Relaxed surfaces of ZnTa2O6 (P321)

Miller indices refer to the conventional cell with roughly a = 8.8 Å, c = 4.7 Å. A slab's termination, or an adsorbate's site, needn't be the most stable one. Unless it was free, the lattice is the bulk crystal's, which may come from another functional.

A (0001) slab (54 O, 18 Ta and 9 Zn atoms), relaxed in r2SCAN with the first 36 atoms held:
81
Lattice="8.7949 0 0 -4.3974 7.6166 0 0 0 28.6683" pbc="T T F"
O 1.413 0.821 11.941
O 7.377 0.813 11.941
O 4.402 5.982 11.941
O 4.585 0.876 12.089
O 2.864 3.207 12.089
O 0.028 3.386 12.12
O 5.743 3.533 12.089
O -1.479 5.9 12.12
O 1.451 5.948 12.12
Ta 4.397 2.539 13.116
Ta 6.098 0 13.158
Ta 1.348 2.335 13.158
Ta 0 5.078 13.2
Ta -3.049 5.281 13.158
O 2.918 1.717 14.195
O 5.849 1.669 14.195
O 1.346 4.084 14.227
O 4.425 4.231 14.195
O -1.534 4.409 14.227
O 0.188 6.74 14.227
O 0.004 1.634 14.375
O -2.984 6.796 14.375
O 2.98 6.803 14.375
Ta 0 0 15.477
Zn 3.243 0 15.477
Zn -1.621 2.808 15.477
Zn 2.776 4.808 15.477
O 1.413 0.821 16.58
O 7.377 0.813 16.58
O 4.402 5.982 16.58
O 4.585 0.876 16.727
O 2.864 3.207 16.727
O 5.743 3.533 16.727
O 0.028 3.386 16.759
O -1.479 5.9 16.759
O 1.451 5.948 16.759
O 5.069 1.012 7.353
O 2.739 2.721 7.353
O 5.384 3.884 7.353
O 0.189 3.362 7.502
O -1.58 5.772 7.502
O 1.391 6.099 7.502
Ta 4.397 2.539 8.243
Ta 0 5.078 8.22
Ta 1.439 2.537 8.794
Ta -2.92 5.102 8.794
Ta 1.481 7.594 8.794
O 2.983 1.682 9.596
O 5.847 1.743 9.596
O 1.393 4.193 9.622
O 4.362 4.192 9.596
O -1.463 4.313 9.622
O 0.07 6.727 9.622
O 0.016 1.577 9.658
O -3.04 6.814 9.658
O 3.024 6.842 9.658
Ta 0 0 10.849
Zn 3.192 0.048 10.949
Zn 7.157 2.74 10.949
Zn 2.843 4.828 10.949
Ta 4.397 2.539 17.676
Ta 0 5.078 17.831
Ta 1.325 2.308 17.866
Ta -3.061 5.315 17.866
Ta 1.736 7.61 17.866
O 5.805 1.662 18.842
O 2.934 1.759 18.842
O 4.453 4.196 18.842
O 1.374 4.127 18.911
O -1.51 4.363 18.911
O 0.136 6.743 18.911
O 0.117 1.548 19.006
O -3.116 6.741 19.006
O 2.998 6.944 19.006
Zn 2.996 0.013 19.858
Zn 7.286 2.588 19.858
Zn 2.911 5.016 19.858
Ta 0 0 20.58
O 1.723 0.286 21.229
O 7.686 1.349 21.229
O 3.784 5.981 21.229

A (10-10) slab (36 O, 12 Ta and 6 Zn atoms), relaxed in r2SCAN:
54
Lattice="4.6387 0 0 0 8.7949 0 0 0 29.5824" pbc="T T F"
O 1.311 7.587 7.371
O 1.55 4.219 7.505
O 1.57 1.564 7.598
Zn 1.136 5.902 8.022
Ta 2.109 8.786 8.534
Ta 2.262 2.999 8.69
O 3.46 1.421 9.201
O 3.652 4.257 9.291
O 3.287 7.434 9.365
O 1.18 5.803 10.132
O 1.153 8.65 10.133
O 1.147 2.947 10.185
Ta 4.623 4.443 10.902
Zn 4.498 1.207 10.957
Ta 2.374 7.134 11.029
O 3.567 2.995 11.788
O 3.563 5.821 11.782
O 3.363 8.618 11.89
O 1.125 4.395 12.565
O 1.276 1.493 12.702
O 1.259 7.357 12.663
Ta 2.303 3.059 13.263
Ta 2.312 0.02 13.585
Zn 0.02 6.045 13.806
O 3.382 1.538 14.188
O 3.379 4.39 14.334
O 3.37 7.469 14.536
O 1.268 3.071 15.047
O 1.26 8.787 15.249
O 1.256 5.935 15.395
Zn 4.619 1.647 15.777
Ta 2.327 4.417 15.997
Ta 2.336 7.457 16.319
O 3.379 2.959 16.919
O 3.362 5.89 16.88
O 3.513 8.792 17.018
O 1.275 4.221 17.692
O 1.076 1.423 17.8
O 1.071 7.392 17.794
Ta 2.264 2.736 18.554
Zn 0.141 5.605 18.626
Ta 0.015 0.046 18.68
O 3.486 4.253 19.449
O 3.492 7.344 19.398
O 3.458 1.405 19.451
O 1.351 3.036 20.218
O 0.987 8.655 20.291
O 1.178 5.818 20.382
Ta 2.377 7.396 20.893
Ta 2.53 4.389 21.049
Zn 3.502 1.505 21.56
O 3.069 5.962 21.984
O 3.088 8.617 22.077
O 3.328 3.19 22.212

A (11-21) slab (72 O, 24 Ta and 12 Zn atoms), relaxed in r2SCAN with the first 42 atoms held:
108
Lattice="9.9432 0 0 -1.7256 9.7923 0 0 0 27.5252" pbc="T T F"
O 2.682 1.919 11.524
O 8.967 5.19 11.576
O 4.95 8.495 11.675
Zn 7.196 4.207 11.754
Zn 2.894 7.817 11.754
Zn 0.73 0.87 12.093
O 1.124 6.607 12.069
O 8.825 0.031 12.207
O 5.064 3.492 12.176
Ta 4.439 1.656 12.314
Ta 0.861 4.659 12.314
Ta 6.603 7.868 12.569
O 0.156 2.857 12.739
O 6.092 5.994 12.66
O 2.212 9.495 12.678
Ta 4.328 5.157 12.931
O 6.278 1.128 13.047
O 8.476 7.503 13.102
O 2.56 4.328 13.198
O 3.588 6.819 13.693
O 7.507 3.679 13.833
O 1.391 0.294 13.927
O 0.022 5.015 14.149
O 3.755 1.803 14.167
O 5.982 8.393 14.335
Ta 1.501 9.687 14.497
Ta 9.319 3.206 14.556
O 4.846 4.498 14.715
O 1.188 7.768 14.768
Zn 6.783 0.604 14.945
O 8.84 1.282 14.866
Zn -0.583 6.785 14.945
Zn 2.894 3.448 15.284
O 3.288 9.186 15.26
O 1.045 2.609 15.398
O 7.228 6.07 15.367
Ta 6.603 4.235 15.505
Ta 3.025 7.237 15.505
Ta 0.549 0.654 15.761
O 6.102 2.282 15.869
O 2.32 5.436 15.931
O 8.256 8.573 15.852
O 1.423 8.187 7.539
O 5.334 4.789 7.633
O 7.614 6.381 7.758
O 5.434 0.034 7.879
O 1.503 3.431 8.087
O 7.021 2.625 8.184
Ta 7.127 4.736 8.309
O -1.463 9.011 8.275
Ta 3.182 8.155 8.36
O 2.748 5.968 8.477
Zn 5.301 1.764 8.691
O 2.66 0.847 8.806
O 8.959 4.045 8.817
Zn 0.837 5.163 8.813
O 4.933 7.268 8.801
Zn 6.909 7.923 8.807
Ta 0.218 8.842 8.896
Ta 4.335 5.315 9.206
Ta 8.608 2.187 9.341
O 4.007 3.336 9.362
Ta 2.183 2.551 9.515
O 0.005 6.847 9.475
O 7.874 0.379 9.553
O 0.376 1.74 10.011
O 6.367 4.967 9.993
O 2.418 8.434 9.982
O 1.487 4.2 10.592
O 5.389 1.135 10.652
O 7.411 7.492 10.772
O -0.204 8.994 10.897
O 7.818 2.487 11.004
O 3.892 5.783 11.115
Ta -0.639 7.135 11.289
Ta 7.134 0.547 11.365
Ta 6.545 7.694 16.078
O 8.397 3.766 16.184
O 2.414 0.268 16.318
O 4.742 6.909 16.377
O 5.752 9.403 16.879
O 3.551 2.711 17.025
O -0.279 6.294 17.066
O 5.879 4.423 17.418
O 2.225 7.634 17.387
O -0.033 0.973 17.58
Ta 5.668 2.532 17.845
Ta 1.582 5.794 17.857
O 7.074 7.164 17.903
Zn 1.71 9.504 17.909
O 1.074 3.863 18.213
Zn 4.908 6.036 18.238
O 5.195 0.558 18.261
O 7.289 2.165 18.62
Ta 2.764 2.987 18.644
O 3.222 5.081 18.635
Ta 5.176 9.467 18.642
Ta -1.142 6.692 18.732
O 2.298 1.115 19.026
O 4.677 7.803 19.087
Zn 8.885 3.34 19.192
Ta 0.28 0.555 19.353
O 4.521 2.947 19.391
O 0.727 6.412 19.388
O 8.268 5.109 19.476
O -0.906 8.486 19.512
O 6.683 9.765 19.735
O 0.063 2.155 20.242

A (10-11) slab (54 O, 18 Ta and 9 Zn atoms), relaxed in r2SCAN with the first 33 atoms held:
81
Lattice="8.7949 0 0 4.3974 8.9179 0 0 0 26.7966" pbc="T T F"
O 8.799 1.59 11.241
O 2.918 1.613 11.437
O 5.849 1.654 11.412
Ta 6.098 3.619 11.43
O 2.918 5.625 11.423
O 5.849 5.584 11.448
O 8.799 5.648 11.619
Zn 7.173 7.224 11.95
Ta 1.348 1.625 12.645
O 5.743 8.493 12.641
O 8.822 8.384 12.744
Ta 4.397 1.473 12.786
O 4.585 3.427 12.799
O 11.659 8.215 12.81
O 7.377 3.557 12.892
O 10.208 3.551 12.896
Zn 3.243 4.826 13.411
Ta 8.795 4.826 13.411
O 7.377 6.094 13.929
O 10.208 6.1 13.925
O 2.864 1.436 14.011
O 4.585 6.224 14.023
Ta 4.397 8.178 14.035
O 8.822 1.267 14.077
O 5.743 1.158 14.181
Ta 10.143 8.027 14.177
Zn 7.173 2.427 14.871
O 8.799 4.003 15.202
O 2.918 4.026 15.398
O 5.849 4.067 15.374
Ta 6.098 6.032 15.392
O 5.849 7.997 15.41
O 11.713 8.038 15.385
O 5.781 3.146 7.213
O 10.034 8.645 7.166
O 7.255 7.973 7.469
O 8.444 3.26 7.686
Ta 5.895 1.486 7.919
Zn 6.959 4.564 8.081
Ta 8.877 7.85 8.508
O 8.872 5.969 8.624
O 5.734 6.075 8.579
O 1.276 1.051 8.706
O 4.354 1.136 8.897
O 2.861 5.706 8.894
Ta 5.962 8.093 8.886
O 7.312 1.113 9.068
Ta 8.846 2.486 9.273
Zn 3.177 2.522 9.763
O 10.273 3.677 9.866
O 7.369 3.664 9.989
O 4.632 3.805 9.978
Ta 4.356 5.753 10.02
O 10.139 7.671 10.029
O 4.44 7.75 10.043
O 7.391 7.974 10.041
Ta 10.167 5.685 10.225
Zn 7.267 0.158 11.025
O 8.945 8.045 15.631
Zn 2.86 0.654 15.949
O 7.344 1.581 16.677
O 4.556 1.903 16.731
O 1.432 1.965 16.652
Ta 4.32 3.872 16.744
Ta 10.115 4.167 16.726
O 7.438 5.994 16.715
O 4.637 5.809 16.812
O 10.243 6.044 17.1
Zn 11.951 7.1 17.149
Ta 8.527 7.401 17.721
O 7.27 8.706 17.748
Ta 8.895 1.349 17.855
O 2.855 3.897 17.932
O 4.304 8.482 17.878
Ta 5.99 1.576 18.035
O 8.85 3.564 18.016
O 5.737 3.557 18.283
O 9.965 8.683 18.325
Zn 7.311 4.723 18.494
O 7.503 1.651 19.209
O 8.099 6.335 19.157
